Relaxed crystal structures

BaAlSiH (P3m1), relaxed in r2SCAN:
{"group": "P3m1", "cell": {"a": 4.317, "c": 5.256}, "sites": [["Ba", "1a", 0, 0, 0], ["Al", "1c", "2/3", "1/3", 0.5378], ["Si", "1b", "1/3", "2/3", 0.4585], ["H", "1c", "2/3", "1/3", 0.8664]]}

BaZnAsH (P4/nmm), relaxed in r2SCAN:
{"group": "P4/nmm", "origin": 2, "cell": {"a": 4.237, "c": 9.494}, "sites": [["Ba", "2c", 0.25, 0.25, 0.1655], ["Zn", "2b", 0.75, 0.25, 0.5], ["As", "2c", 0.25, 0.25, 0.6556], ["H", "2a", 0.75, 0.25, 0]]}

BaZnAsH (P3m1), relaxed in r2SCAN:
{"group": "P3m1", "cell": {"a": 4.334, "c": 5.074}, "sites": [["Ba", "1a", 0, 0, 0], ["Zn", "1c", "2/3", "1/3", 0.5486], ["As", "1b", "1/3", "2/3", 0.455], ["H", "1c", "2/3", "1/3", 0.8861]]}

BaCdAsH (P3m1), relaxed in r2SCAN:
{"group": "P3m1", "cell": {"a": 4.554, "c": 5.162}, "sites": [["Ba", "1a", 0, 0, 0], ["Cd", "1c", "2/3", "1/3", 0.5346], ["As", "1b", "1/3", "2/3", 0.4236], ["H", "1c", "2/3", "1/3", 0.9097]]}

BaCdSbH (P3m1), relaxed in r2SCAN:
{"group": "P3m1", "cell": {"a": 4.774, "c": 5.287}, "sites": [["Ba", "1a", 0, 0, 0], ["Cd", "1c", "2/3", "1/3", 0.5661], ["Sb", "1b", "1/3", "2/3", 0.4395], ["H", "1c", "2/3", "1/3", 0.9284]]}
